Relaxed structures: amorphous DyYO3 on 4H-SiC

The learned potential PET-MAD made the insulator by melting and quenching. DFT then relaxed each cell, the stacks only partly.

A cell of the glass alone (20 Dy, 60 O and 20 Y atoms), relaxed in r2SCAN:
100
Lattice="11.3613 0.1902 -0.0081 0.1902 11.6214 -0.0263 -0.0081 -0.0263 11.3282" pbc="T T T"
Dy 6.277 4.146 0.013
Y 9.605 5.519 0.042
Y 0.407 11.534 -0.013
Dy 3.42 2.179 0.202
O 2.732 6.523 0.265
O 11.21 7.192 0.449
O 2.042 10.02 0.517
O 4.859 9.12 0.916
O 10.425 10.059 0.927
O 4.007 0.304 1.11
O 8.13 4.378 1.199
O 7.641 11.513 1.232
O 5.303 2.746 1.348
O 10.914 4.32 1.321
O 8.532 7.424 1.34
O 10.992 1.293 1.738
Dy 1.324 5.349 1.682
O 5.546 5.396 1.688
O 2.445 3.309 1.77
Y 7.064 9.22 1.763
Dy 4.307 7.176 1.863
Dy 5.92 0.962 2.434
Y 3.169 10.409 2.409
Dy 9.574 11.458 2.44
Dy 9.521 3.11 2.452
Y 10.339 8.081 2.665
Dy 7.405 5.892 2.916
Y 4.348 3.97 3.117
O 3.028 5.789 3.128
Y 1.3 2.011 3.162
O 6.172 7.787 3.226
O 0.266 6.186 3.396
O 3.426 8.533 3.406
O 8.676 9.747 3.414
O 0.69 8.902 3.545
O 7.974 1.386 3.615
O 5.123 10.983 3.589
O 2.057 0.108 4.023
O 8.56 4.272 3.973
O 5.367 2.244 4.121
O 9.045 6.936 4.129
O 11.112 3.238 4.2
O 10.294 0.332 4.478
Dy 1.974 7.213 4.521
O 2.784 2.85 4.626
O 5.931 4.908 4.553
Y 5.098 9.06 4.758
Y 10.38 5.302 4.983
Y 0.611 10.316 5.134
Dy 7.142 3.086 5.236
Dy 4.019 0.922 5.252
Y 8.366 11.404 5.316
Dy 8.45 8.155 5.788
O 6.928 9.771 5.828
Y 10.688 1.971 6.038
O 4.052 7.493 5.976
O 1.066 5.614 6.097
O 9.874 9.745 6.132
O 1.341 8.53 6.339
Dy 5.367 5.792 6.447
O 4.108 10.492 6.364
O 6.184 1.082 6.519
Dy 2.243 3.755 6.532
O 9.354 3.669 6.669
O 9.8 6.627 6.776
O 0.549 11.499 7.041
O 9.045 0.913 7.07
O 7.011 7.034 7.247
O 3.511 1.833 7.263
O 6.648 4.039 7.26
O 0.766 2.547 7.519
O 3.849 4.753 7.623
Y 0.341 7.143 7.588
Dy 3.172 8.86 7.595
Dy 5.992 10.78 7.599
Y 8.472 5.369 7.949
Dy 10.163 10.685 8.077
Y 1.911 0.754 8.297
Y 5.393 2.507 8.305
O 7.989 10.297 8.567
Y 9.162 2.365 8.819
O 2.191 7.148 8.879
O 4.993 9.121 8.88
O 2.42 10.244 9.144
O 11.068 8.911 9.264
Y 6.695 7.863 9.401
O 5.268 0.304 9.538
O 9.508 4.302 9.584
Dy 3.661 5.58 9.674
O 8.686 6.881 9.707
O 7.227 2.286 9.792
O 9.773 0.481 9.94
O 5.698 6.029 10.04
O 4.36 3.51 10.118
O 1.774 1.162 10.442
Y 7.595 11.616 10.363
Y 4.098 10.434 10.611
Dy 1.434 8.173 10.728
Dy 9.504 8.599 10.831
O 7.438 9.337 10.93

A cell of the glass alone (20 Dy, 60 O and 20 Y atoms), relaxed in r2SCAN:
100
Lattice="11.5585 -0.1708 0.091 -0.1708 11.4161 0.1323 0.091 0.1323 11.2849" pbc="T T T"
O 8.347 -0.018 0.117
O 2.138 3.703 0.132
O 11.402 9.084 0.492
Y 4.081 10.346 0.452
Y 3.471 5.469 0.651
O 5.303 0.906 0.924
Dy 6.674 4.659 1.078
Dy 9.503 1.606 1.179
Dy 3.341 2.122 1.164
Dy 0.255 4.692 1.213
O 8.191 7.971 1.226
Y 0.716 11.266 1.172
O 5.278 6.436 1.514
O 10.713 6.385 1.476
O 5.741 9.239 1.536
O 4.759 3.727 1.623
Y 0.926 7.981 1.787
Dy 7.714 10.06 1.803
O 7.809 2.948 1.852
O 2.379 9.857 2.096
O 1.948 5.936 2.269
O 1.762 1.405 2.413
O 10.581 0.017 2.526
O 10.629 3.158 2.507
Dy 6.15 1.723 2.826
O 7.612 0.226 3.141
O 7.514 5.641 3.127
Y 9.332 7.028 3.067
Dy 6.059 7.62 3.135
O 11.187 8.183 3.696
Y 0.129 1.8 3.765
Dy 8.77 3.773 3.78
O 8.078 8.837 3.779
O 4.721 0.582 4.052
Y 2.75 5.923 4.28
Dy 10.083 10.016 4.422
Y 3.034 10.252 4.37
O 4.86 6.455 4.522
O 5.007 9.167 4.518
O 6.912 2.887 4.691
O 3.668 3.987 4.935
O 2.411 8.12 4.909
O 0.296 11.234 5.04
O 9.841 2.428 5.111
O 9.672 5.457 5.051
Dy 6.644 10.532 5.06
Dy 5.738 4.617 5.312
O 1.063 2.757 5.57
O 1.113 5.632 5.786
Y 0.56 7.724 5.948
O 8.783 10.995 5.946
Y 4.527 1.591 5.989
O 3.011 0.036 6.305
Dy 4.944 7.807 6.334
O 9.988 8.232 6.35
O 6.285 0.526 6.523
Dy 10.961 3.787 6.48
Y 0.936 0.925 6.73
Dy 8.416 1.551 6.664
O 6.816 8.991 6.74
Y 2.697 4.131 6.943
O 6.589 6.048 6.863
Dy 8.768 6.281 6.865
O 5.032 3.536 7.161
O 8.874 4.146 7.533
O 3.782 6.117 7.597
Y 8.795 9.519 7.619
O 10.545 1.7 7.721
O 4.148 9.269 7.754
O 2.628 2.135 8.037
O 1.174 7.876 8.136
O 0.865 4.212 8.203
O 8.06 0.194 8.514
Y 5.65 5.001 8.621
Dy 6.037 10.093 8.607
Y 3.038 11.453 8.842
O 10.008 6.401 8.885
O 0.688 11.487 8.891
Y 3.374 7.826 9.248
Y 0.521 6.004 9.265
O 7.601 8.537 9.438
O 10.007 9.638 9.417
O 5.188 0.293 9.549
Dy 10.013 0.485 9.534
Y 0.553 9.448 9.57
Dy 8.992 4.341 9.732
Y 1.209 2.575 9.827
O 6.604 3.672 10.153
O 4.781 6.256 10.202
O 2.552 9.779 10.23
O 4.971 9.047 10.265
Dy 6.85 1.483 10.413
O 8.981 2.322 10.375
O 11.08 4.304 10.659
Y 9.362 7.786 10.654
O 7.9 5.982 10.811
O 1.879 6.835 10.841
O 2.626 0.962 10.915
Dy 6.325 7.728 11.136
O 11.363 1.243 11.194

A cell of the glass alone (20 Dy, 60 O and 20 Y atoms), relaxed in r2SCAN:
100
Lattice="11.5726 -0.0463 -0.2141 -0.0463 11.1006 0.1116 -0.2141 0.1116 11.8154" pbc="T T T"
O 1.103 4.99 0.045
O 0.412 7.693 0.185
O 7.227 2.511 0.444
O 9.543 4.416 0.365
O 4.726 3.857 0.482
Dy 7.499 8.283 0.491
O 9.523 7.263 0.846
Dy 4.322 9.614 0.759
Y 11.055 2.876 1.144
O 3.694 6.451 1.054
Y 10.693 9.101 1.186
Dy 8.078 0.588 1.352
Y 2.839 4.304 1.695
O 6.764 6.34 1.66
Y 1.725 7.198 1.814
O 9.826 1.446 2.145
O 1.533 2.558 2.078
O 6.05 8.947 2.139
O 8.789 9.63 2.063
Dy 8.852 5.536 2.182
Dy 6.036 3.245 2.352
O 3.191 8.761 2.428
O 10.41 4.057 2.922
Dy 4.852 7.054 3.009
O 7.065 1.339 3.067
O 1.542 5.474 3.071
O 0.424 8.62 3.146
O 4.605 4.872 3.182
O 7.678 4.125 3.52
O 4.388 2.274 3.566
Dy 7.692 8.691 3.712
Dy 2.204 1.902 4.029
O 9.101 6.952 3.975
Dy 9.196 2.485 4.147
Dy 2.474 9.281 4.448
O 6.362 7.149 4.697
Y 5.831 0.786 4.762
O 11.388 1.985 4.847
Y 0.211 4.483 4.762
Dy 10.886 8.137 4.794
O 3.563 7.362 4.975
O 4.366 10.231 5.103
O 2.01 0.159 5.173
Y 4.307 4.215 5.213
Y 7.822 5.462 5.348
O 7.041 9.903 5.302
O 2.187 3.581 5.382
O 9.936 9.99 5.552
O 9.734 4.29 5.725
O 7.684 1.729 5.859
O 0.145 6.351 6.016
Y 5.365 8.524 6.131
O 1.005 8.914 6.109
Dy 0.138 0.246 6.319
O 4.382 2.105 6.253
O 6.161 4.388 6.467
Dy 2.145 7.019 6.794
Dy 8.325 10.902 6.768
Y 3.596 11.05 7.107
O 8.377 6.36 7.25
O 5.989 0.093 7.285
O 3.563 5.128 7.277
O 3.455 8.742 7.31
Y 10.422 5.518 7.502
Dy 6.223 2.358 7.614
Dy 2.618 3.037 7.613
O 1.726 0.928 7.927
O 10.293 0.801 7.965
O 0.798 4.342 8.149
O 5.866 7.768 8.204
Y 5.522 5.579 8.259
O 8.115 9.824 8.684
O 4.258 2.145 8.936
Y 8.096 7.658 8.895
Dy 11.321 2.589 9.024
O 1.721 7.216 9.067
O 10.325 7.288 9.24
O 4.04 10.474 9.165
O 9.973 4.366 9.35
O 7.277 1.488 9.487
O 6.372 4.038 9.531
Y 3.737 8.296 9.456
Dy 6.163 10.589 9.587
Dy 9.282 0.164 9.923
O 4.057 6.004 9.906
Y 2.007 5.154 9.986
Y 2.737 0.692 10.09
O 1.808 2.796 10.055
Y 0.43 8.765 10.144
Y 8.316 3.471 10.541
O 7.338 6.695 10.655
O 10.074 2.042 10.834
Dy 5.289 2.539 10.871
O 2.361 9.596 10.965
O 10.772 10.165 11.025
Y 10.414 6.08 11.127
O 5.279 8.593 11.136
O 7.612 10.436 11.389
O 4.429 0.631 11.569
Y 5.323 6 11.67

A cell of the glass alone (20 Dy, 60 O and 20 Y atoms), relaxed in r2SCAN:
100
Lattice="11.5653 -0.1742 -0.1218 -0.1742 11.5754 -0.0696 -0.1218 -0.0696 11.4251" pbc="T T T"
O 6.255 7.553 -0.051
O 9.808 4.881 0.433
Y 10.034 9.089 0.417
Dy 0.152 0.735 0.558
O 10.094 2.077 0.647
Y 3.654 11.351 0.855
Dy 5.242 2.876 1.03
Dy 8.121 6.129 0.953
Y 1.518 7.088 1.125
Dy 6.7 9.451 1.244
O 1.33 2.599 1.503
Y 4.872 6.405 1.487
Dy 11.252 3.863 1.699
O 1.677 11.481 1.722
O 10.359 10.877 1.923
O 8.63 8.138 2.23
O 0.129 8.423 2.16
Dy 8.881 1.451 2.412
O 4.811 10.362 2.351
O 4.272 1.459 2.457
O 6.878 2.398 2.476
O 4.263 4.419 2.527
O 7.469 11.106 2.505
O 6.854 5.445 2.557
O 3.178 7.218 2.713
O 0.697 5.75 2.759
O 5.867 7.929 2.863
Y 0.646 10.288 3.17
O 10.071 3.092 3.277
Y 2.308 1.833 3.481
Dy 5.958 0.515 3.551
Y 8.997 10.182 3.779
Y 4.233 8.97 3.867
Y 2.581 5.397 3.991
Dy 7.57 7.058 4.003
Y 11.324 7.063 4.013
Y 5.914 3.97 4.071
O 0.681 0.663 4.329
O 9.25 0.669 4.451
O 1.597 3.513 4.707
O 10.804 9.201 4.707
O 2.202 9.765 4.768
Dy 10.83 2.075 5.016
O 5.783 2.062 5.169
O 9.566 6.557 5.213
O 5.305 10.695 5.199
O 7.843 8.876 5.283
O 4.153 4.73 5.438
O 6.958 5.443 5.407
O 1.502 6.838 5.388
O 4.55 8.008 5.898
O 2.796 1.355 5.979
Y 1.038 11.272 6.206
O 10.303 3.504 6.53
Dy 2.507 8.394 6.536
Dy 4.819 0.797 6.57
Y 9.638 8.401 6.645
Y 2.828 3.5 6.827
Y 8.811 5.021 6.832
Y 5.309 6.077 6.787
Dy 6.331 9.529 6.849
O 11.269 0.834 7.096
O -0.175 9.657 7.649
O 2.476 10.54 7.69
O 8.359 9.889 7.833
O 6.842 5.054 8.092
O 9.274 6.757 8.114
O 4.193 2.243 8.214
O 4.018 5.055 8.186
O 5.574 11.154 8.174
Dy 11.103 2.66 8.359
O 5.814 7.911 8.37
Dy 10.001 11.093 8.538
O 1.476 3.98 8.625
O 2.592 7.788 8.657
O 9.685 4.135 9.1
Y 3.097 0.552 9.26
O 9.159 1.28 9.343
Dy 5.477 3.764 9.354
Dy 7.346 6.775 9.449
Dy 1.071 9.311 9.466
Y 2.594 5.815 9.62
Dy 7.095 -0.048 9.98
O 1.072 1.458 9.991
Y 4.436 8.656 10.041
Dy 10.536 5.907 10.082
O 2.758 10.267 10.444
O 11.032 10.376 10.382
O 6.563 2.068 10.645
Dy 8.603 3.065 10.648
O 0.272 7.785 10.746
O 7.044 4.849 10.795
O 9.018 7.255 10.832
O 4.021 4.334 10.944
Y 2.078 3.137 11.011
O 3.72 1.567 11.145
O 5.367 10.4 11.074
O 0.972 5.122 11.237
O 8.124 10.16 11.159
O 3.315 7.179 11.299

A cell of the glass alone (20 Dy, 60 O and 20 Y atoms), relaxed in r2SCAN:
100
Lattice="11.9424 -0.2607 -0.2445 -0.2607 11.5572 0.0432 -0.2445 0.0432 11.3767" pbc="T T T"
Dy 9.113 1.722 -0.109
O 10.987 3.173 -0.029
Dy 3.662 6.37 0.111
Dy 0.297 11.503 0.05
O 1.938 9.97 0.172
Y 6.484 10.88 0.278
Dy 0.14 5.369 0.367
Dy 3.006 2.998 0.538
Dy 7.139 7.057 0.526
Y 0.397 8.412 0.643
Y 6.415 3.568 0.677
Dy 9.478 10.065 0.849
O 1.766 6.811 0.929
O 10.825 0.516 1.009
O 4.433 4.543 1.125
O 1.777 1.253 1.173
O 5.183 7.249 1.259
Y 3.452 11.206 1.348
O 8.319 2.777 1.705
O 4.38 1.724 1.816
O 1.443 4.095 1.818
O 10.782 6.066 1.802
O 8.473 8.361 1.874
O 7.944 11.276 1.921
O 7.245 5.306 1.97
O 11.391 9.422 1.952
Y 0.021 2.461 2.136
O 5.207 10.07 2.068
Dy 9.281 4.64 2.613
Y 5.275 5.759 3.106
Y 10.141 7.783 3.281
Y 8.871 1.304 3.436
Dy 7.027 9.558 3.396
O 2.668 10.808 3.393
O 10.522 2.954 3.473
O 3.297 6.687 3.572
Y 2.04 5.005 3.742
Dy 3.465 1.597 3.83
Dy 4.004 8.785 3.793
Dy 0.446 11.04 3.934
O 1.315 1.897 3.964
O 5.945 7.679 4.056
O 3.81 3.776 4.188
O 10.878 0.377 4.418
O 9.411 5.926 4.407
O 11.397 9.053 4.638
O 7.902 11.125 4.553
O 8.612 8.531 4.724
O 6.315 5.115 4.913
O 7.488 2.31 5.102
O 5.336 10.168 5.072
O 0.523 4.806 5.313
Y -0.053 2.649 5.539
Y 7.498 6.764 5.547
O 4.644 1.281 5.666
Y 9.61 10.281 5.703
Y 5.406 3.448 5.79
O 2.935 8.501 5.849
Y 6.786 0.35 5.921
O 1.5 11.027 5.972
Y 10.605 5.351 6.138
Dy 0.853 8.88 6.486
Y 3.721 10.666 6.494
O 8.946 0.548 6.835
O 10.661 3.324 6.974
O 11.401 7.097 6.995
Dy 8.533 2.732 7.148
O 8.396 5.115 7.149
O 4.346 4.897 7.429
Y 4.065 7.202 7.353
O 11.054 10.345 7.362
O 6.282 7.149 7.503
O 1.218 2.507 7.584
O 6.377 2.928 7.823
Y 1.214 0.25 7.911
O 4.442 9.204 8.02
O 8.756 9.235 7.983
O 6.087 11.313 8.029
O 3.315 0.053 8.394
Dy 6.525 5.101 8.412
Y 2.662 3.887 8.5
Dy 6.628 9.198 8.526
O 1.154 9.446 8.613
Dy 10.766 8.355 8.682
Y 9.435 11.345 8.738
O 9.336 2.106 9.137
Dy 11.424 2.823 9.051
Dy 5.2 1.246 9.193
O 3.359 7.181 9.447
O -0.144 0.997 9.575
Dy 3.046 9.595 9.655
O 3.799 2.855 9.933
O 1.289 4.273 10.176
O 11.203 6.882 10.273
O 10.659 9.659 10.514
O 6.608 5.253 10.551
O 8.264 11.241 10.578
O 6.655 8.933 10.657
O 4.289 11.17 10.765
O 6.577 1.7 10.916

A cell of the glass alone (20 Dy, 60 O and 20 Y atoms), relaxed in r2SCAN:
100
Lattice="11.3586 -0.4454 -0.0004 -0.4454 11.6596 0.0554 -0.0004 0.0554 11.2844" pbc="T T T"
O 7.836 0.249 0.016
O 10.987 2.556 0.031
Y 3.995 3.076 0.094
Y 7.71 7.14 0.303
O 6.572 9.131 0.37
O 9.535 8.625 0.53
O 3.988 10.3 0.545
O 7.684 3.473 0.745
Dy 1.675 6.681 0.655
O 10.541 -0.17 0.849
Dy 9.86 4.38 0.842
O 2.007 0.363 1.006
O 0.902 8.747 1.251
Dy 8.287 10.325 1.344
Dy 4.563 8.222 1.379
Y 6.747 1.534 1.512
Dy 0.415 1.898 1.826
O 6.185 6.683 1.869
O 4.922 3.37 2.034
O 8.956 6.084 1.996
O 3.164 6.59 2.244
Dy 10.395 7.783 2.337
Y 3.062 11.114 2.53
Y 6.873 4.694 2.613
O 0.349 6.366 2.574
O 10.156 3.147 2.747
O 8.253 0.179 2.807
O 5.448 0.365 2.902
O 2.005 3.039 2.977
O 3.556 9.141 3.237
O 8.686 9.1 3.272
Dy 3.457 4.733 3.45
O 7.118 2.558 3.578
Y 1.869 7.78 3.693
O 11.166 0.651 3.877
Y 9.114 1.756 4.128
Y 10.478 4.875 4.098
O 0.167 9.304 4.105
O 5.423 4.514 4.34
Dy 6.426 10.845 4.287
O 3.18 0.604 4.425
Y 5.075 2.114 4.375
O 8.34 5.347 4.495
Y 7.777 7.554 4.688
Y 9.947 10.371 4.671
Dy 1.574 2.099 4.936
O 6.037 8.843 4.863
O 2.984 6.396 5.03
O 0.286 6.791 5.379
O 8.592 -0.194 5.635
O 2.973 3.643 5.61
O -0.031 3.826 5.602
O 5.726 0.236 5.716
Y 6.949 4.389 5.937
Y 4.48 7.71 5.889
O 8.432 2.623 6.023
O 9.205 8.481 6.079
O 6.371 6.552 6.171
Dy 1.534 5.263 6.426
Dy 0.236 8.732 6.387
Dy 3.327 11.249 6.421
O 2.584 9.163 6.484
O 5.651 2.683 6.699
O -0.412 10.937 6.725
O 2.515 1.24 6.993
Dy 7.269 1.062 7.126
Dy 9.825 3.329 7.495
Dy 3.751 2.977 7.775
O 8.055 5.029 7.881
Y 8.906 9.924 7.885
O -0.082 5.236 8.126
O 4.533 7.562 8.084
O 2.691 4.832 8.242
Dy 6.973 6.975 8.207
Y 0.865 0.552 8.267
O 0.675 8.109 8.45
O 7.119 10.969 8.514
O 11.126 1.953 8.588
O 3.991 10.854 8.724
O 8.299 2.314 8.896
O 8.668 8.03 8.95
Dy 2.74 8.922 8.853
Dy 10.336 6.417 9.198
O 10.052 10.935 9.485
O 5.021 3.85 9.561
Dy 4.1 5.944 9.613
O 1.385 10.643 9.598
O 2.577 2.18 9.736
Y 1.031 4.022 9.761
Y 7.235 4.064 9.855
O 6.243 6.232 10.079
Dy 9.648 1.112 10.271
Y 5.83 10.832 10.327
Y 3.376 0.185 10.492
O 8.796 5.51 10.515
O 3.292 7.706 10.723
O 0.067 5.841 10.812
O 5.236 1.284 11.078
O 2.7 4.868 11.087
Y -0.02 10.429 11.287

A periodic stack with two interfaces, and hydrogen caps where the channel is cut (120 C, 18 Dy, 24 H, 66 O, 120 Si and 18 Y atoms), relaxed in r2SCAN:
366
Lattice="9.2284 5.328 0 -9.2284 5.328 0 0 0 44.943" pbc="T T T"
Si -6.209 5.315 0.018
Si -0.021 5.309 0.018
Si -4.617 7.894 0.009
Si 1.587 7.916 0.033
Si 0.003 10.617 0.016
Si -3.067 5.309 0.103
C -3.071 1.772 0.569
C 0.039 1.756 0.591
C 3.047 1.764 0.631
C -1.531 4.389 0.63
C 4.637 4.382 0.596
C -4.635 4.452 0.639
C 1.554 4.454 0.588
C -3.043 7.092 0.642
C 0.005 7.083 0.625
C 3.137 7.069 0.606
C 1.524 9.713 0.639
C -1.543 9.75 0.595
Si -3.077 1.777 2.485
Si 0.01 1.773 2.498
Si 3.066 1.776 2.512
Si -4.621 4.439 2.518
Si -1.536 4.425 2.518
Si 1.544 4.443 2.497
Si 4.618 4.429 2.497
Si -3.067 7.108 2.521
Si -0.002 7.101 2.512
Si 3.092 7.095 2.501
Si -1.541 9.761 2.501
Si 1.535 9.758 2.518
C -1.538 0.888 3.142
C 1.538 0.888 3.142
C -6.152 3.552 3.142
C -3.076 3.552 3.142
C 0 3.552 3.142
C 3.076 3.552 3.142
C 6.152 3.552 3.142
C -4.614 6.216 3.142
C -1.538 6.216 3.142
C 1.538 6.216 3.142
C 4.614 6.216 3.142
C 0 8.88 3.142
Si -1.538 0.888 5.036
Si 1.538 0.888 5.036
Si -6.152 3.552 5.036
Si -3.076 3.552 5.036
Si 0 3.552 5.036
Si 3.076 3.552 5.036
Si 6.152 3.552 5.036
Si -4.614 6.216 5.036
Si -1.538 6.216 5.036
Si 1.538 6.216 5.036
Si 4.614 6.216 5.036
Si 0 8.88 5.036
C -3.076 1.776 5.666
C 0 1.776 5.666
C 3.076 1.776 5.666
C -7.69 4.44 5.666
C -4.614 4.44 5.666
C -1.538 4.44 5.666
C 1.538 4.44 5.666
C 4.614 4.44 5.666
C 7.69 4.44 5.666
C -3.076 7.104 5.666
C 0 7.104 5.666
C 3.076 7.104 5.666
Si -3.076 1.776 7.554
Si 0 1.776 7.554
Si 3.076 1.776 7.554
Si -7.69 4.44 7.554
Si -4.614 4.44 7.554
Si -1.538 4.44 7.554
Si 1.538 4.44 7.554
Si 4.614 4.44 7.554
Si 7.69 4.44 7.554
Si -3.076 7.104 7.554
Si 0 7.104 7.554
Si 3.076 7.104 7.554
C 0 0 8.178
C -4.614 2.664 8.178
C -1.538 2.664 8.178
C 1.538 2.664 8.178
C 4.614 2.664 8.178
C -6.152 5.328 8.178
C -3.076 5.328 8.178
C 0 5.328 8.178
C 3.076 5.328 8.178
C 6.152 5.328 8.178
C -1.538 7.992 8.178
C 1.538 7.992 8.178
Si 0 0 10.071
Si -4.614 2.664 10.071
Si -1.538 2.664 10.071
Si 1.538 2.664 10.071
Si 4.614 2.664 10.071
Si -6.152 5.328 10.071
Si -3.076 5.328 10.071
Si 0 5.328 10.071
Si 3.076 5.328 10.071
Si 6.152 5.328 10.071
Si -1.538 7.992 10.071
Si 1.538 7.992 10.071
C -3.076 1.776 10.702
C 0 1.776 10.702
C 3.076 1.776 10.702
C -7.69 4.44 10.702
C -4.614 4.44 10.702
C -1.538 4.44 10.702
C 1.538 4.44 10.702
C 4.614 4.44 10.702
C 7.69 4.44 10.702
C -3.076 7.104 10.702
C 0 7.104 10.702
C 3.076 7.104 10.702
H -3.076 1.776 11.772
H 0 1.776 11.772
H 3.076 1.776 11.772
H -7.69 4.44 11.772
H -4.614 4.44 11.772
H -1.538 4.44 11.772
H 1.538 4.44 11.772
H 4.614 4.44 11.772
H 7.69 4.44 11.772
H -3.076 7.104 11.772
H 0 7.104 11.772
H 3.076 7.104 11.772
H -3.076 1.776 15.632
H 0 1.776 15.632
H 3.076 1.776 15.632
H -7.69 4.44 15.632
H -4.614 4.44 15.632
H -1.538 4.44 15.632
H 1.538 4.44 15.632
H 4.614 4.44 15.632
H 7.69 4.44 15.632
H -3.076 7.104 15.632
H 0 7.104 15.632
H 3.076 7.104 15.632
C -3.076 1.776 16.702
C 0 1.776 16.702
C 3.076 1.776 16.702
C -7.69 4.44 16.702
C -4.614 4.44 16.702
C -1.538 4.44 16.702
C 1.538 4.44 16.702
C 4.614 4.44 16.702
C 7.69 4.44 16.702
C -3.076 7.104 16.702
C 0 7.104 16.702
C 3.076 7.104 16.702
Si 0 0 17.333
Si -4.614 2.664 17.333
Si -1.538 2.664 17.333
Si 1.538 2.664 17.333
Si 4.614 2.664 17.333
Si -6.152 5.328 17.333
Si -3.076 5.328 17.333
Si 0 5.328 17.333
Si 3.076 5.328 17.333
Si 6.152 5.328 17.333
Si -1.538 7.992 17.333
Si 1.538 7.992 17.333
C 0 0 19.227
C -4.614 2.664 19.227
C -1.538 2.664 19.227
C 1.538 2.664 19.227
C 4.614 2.664 19.227
C -6.152 5.328 19.227
C -3.076 5.328 19.227
C 0 5.328 19.227
C 3.076 5.328 19.227
C 6.152 5.328 19.227
C -1.538 7.992 19.227
C 1.538 7.992 19.227
Si -3.076 1.776 19.85
Si 0 1.776 19.85
Si 3.076 1.776 19.85
Si -7.69 4.44 19.85
Si -4.614 4.44 19.85
Si -1.538 4.44 19.85
Si 1.538 4.44 19.85
Si 4.614 4.44 19.85
Si 7.69 4.44 19.85
Si -3.076 7.104 19.85
Si 0 7.104 19.85
Si 3.076 7.104 19.85
C -3.076 1.776 21.738
C 0 1.776 21.738
C 3.076 1.776 21.738
C -7.69 4.44 21.738
C -4.614 4.44 21.738
C -1.538 4.44 21.738
C 1.538 4.44 21.738
C 4.614 4.44 21.738
C 7.69 4.44 21.738
C -3.076 7.104 21.738
C 0 7.104 21.738
C 3.076 7.104 21.738
Si -1.538 0.888 22.369
Si 1.538 0.888 22.369
Si -6.152 3.552 22.369
Si -3.076 3.552 22.369
Si 0 3.552 22.369
Si 3.076 3.552 22.369
Si 6.152 3.552 22.369
Si -4.614 6.216 22.369
Si -1.538 6.216 22.369
Si 1.538 6.216 22.369
Si 4.614 6.216 22.369
Si 0 8.88 22.369
C -1.538 0.888 24.262
C 1.538 0.888 24.262
C -6.152 3.552 24.262
C -3.076 3.552 24.262
C 0 3.552 24.262
C 3.076 3.552 24.262
C 6.152 3.552 24.262
C -4.614 6.216 24.262
C -1.538 6.216 24.262
C 1.538 6.216 24.262
C 4.614 6.216 24.262
C 0 8.88 24.262
Si -3.072 1.779 24.898
Si 0.001 1.783 24.897
Si 3.075 1.775 24.901
Si -7.695 4.444 24.877
Si -4.616 4.436 24.884
Si -1.539 4.443 24.912
Si 1.535 4.441 24.902
Si 4.608 4.44 24.9
Si 7.694 4.443 24.896
Si -3.08 7.109 24.896
Si -0.007 7.105 24.894
Si 3.077 7.115 24.886
C -7.716 4.463 26.742
C -3.065 1.787 26.803
C 0.001 1.814 26.797
C 3.07 1.773 26.801
C -4.623 4.439 26.759
C -1.552 4.468 26.829
C 1.53 4.457 26.798
C 4.588 4.461 26.812
C 7.693 4.464 26.793
C -3.096 7.134 26.802
C -0.024 7.12 26.787
C 3.071 7.154 26.778
Si 0.014 0.046 27.406
Si -4.596 2.684 27.416
Si -1.53 2.688 27.435
Si 1.549 2.679 27.43
Si 4.584 2.675 27.424
Si -6.174 5.297 27.401
Si 6.147 5.336 27.399
Si -3.129 5.352 27.392
Si 3.04 5.393 27.391
Si -1.555 8.018 27.414
Si 1.503 8.032 27.354
Si 0.008 5.361 27.465
O 0.075 0.125 29.047
O -6.174 5.159 29.003
O 6.141 5.303 29.047
O -3.262 5.388 29.035
O 2.957 5.553 29.027
O 1.432 8.081 28.995
O -4.519 2.621 29.083
O -1.513 2.709 29.115
O 1.608 2.683 29.086
O 4.546 2.686 29.116
O 0.009 5.389 29.094
O -1.604 8.106 29.085
Dy -1.642 4.795 30.29
Y 3.005 7.428 30.34
Y 2.925 3.921 30.436
Dy -0.027 9.031 30.353
Y 6.128 3.644 30.494
Dy -5.007 6.008 30.522
Y 6.202 6.966 30.518
Y 0.295 1.776 30.666
O 7.775 5.472 31.369
O 4.34 5.736 31.361
O 4.44 2.664 31.73
O -1.79 3.076 31.684
O -3.201 5.559 31.748
O -7.156 5.85 31.692
O 1.361 3.368 31.759
O 1.349 8.118 31.754
O -1.602 8.079 31.984
O -5.035 3.198 32.202
Dy -3.133 3.914 33.243
Y -6.773 4.221 33.164
Y -3.294 7.262 33.331
Y 2.371 2.316 33.429
Dy 0.084 7.24 33.426
Y 7.803 5.426 33.625
Dy 4.067 6.232 33.564
O -5.215 5.884 33.88
O 6.165 6.98 33.933
O 0.412 1.323 34.036
O 3.256 4.291 34.051
O -1.615 5.882 34.055
O 2.267 7.41 34.128
O -0.152 9.069 34.42
O 6.189 3.86 34.566
O -3.49 4.134 35.575
O 2.671 2.174 35.833
Y 4.031 4.01 36.069
Dy -5.128 5.754 36.104
O 4.181 6.343 36.051
Y 0.415 1.639 36.233
Dy -3.029 2.028 36.225
Y -1.629 5.307 36.235
Y -1.569 8.769 36.204
Dy 2.257 7.479 36.329
O 7.78 5.673 36.376
O 0.041 6.935 36.435
O -3.217 6.995 36.438
O -6.731 4.313 36.493
O -1.013 3.238 36.825
O 2.554 4.608 37.687
O 5.434 4.172 37.959
O 0.876 1.151 38.29
O -3.21 1.883 38.392
O -1.7 5.646 38.548
O -5.443 6.378 38.506
O 2.301 7.604 38.596
O -1.17 8.625 38.564
Y -7.059 4.818 38.745
Dy 0.142 6.904 38.789
Y -3.366 7.309 38.754
Dy 4.058 5.806 38.907
Dy 2.151 2.968 38.986
Dy 7.254 5.431 38.988
Dy -1.623 3.443 39.325
O 0.479 3.609 40.301
O -1.313 1.533 40.51
O 3.199 4.249 40.451
O 5.603 5.505 40.496
O -7.808 5.028 40.769
O -2.957 4.102 40.912
O 0.236 6.759 40.947
O -3.476 7.182 40.915
Dy 0.366 1.533 41.917
Dy -1.687 6.12 41.923
Dy -3.068 1.915 41.982
Y 4.884 3.954 41.98
Y 1.509 4.905 41.952
Y -4.689 5.337 42.097
Dy 0.487 8.78 42.083
O -1.379 2.461 43.244
O -4.551 2.911 43.234
O 1.519 2.865 43.212
O 3.244 5.163 43.237
O -1.41 7.944 43.216
O -6.342 5.316 43.336
O -0.137 5.291 43.315
O 6.092 5.342 43.258
O -4.644 7.658 43.336
O -0.009 10.554 43.302
O -3.045 5.349 43.409
O 1.68 7.762 43.356
Si -1.497 2.614 44.894
Si -4.608 2.708 44.872
Si 1.559 2.693 44.88
Si 3.136 5.294 44.894
Si 6.151 5.311 44.909
Si -1.514 7.974 44.897
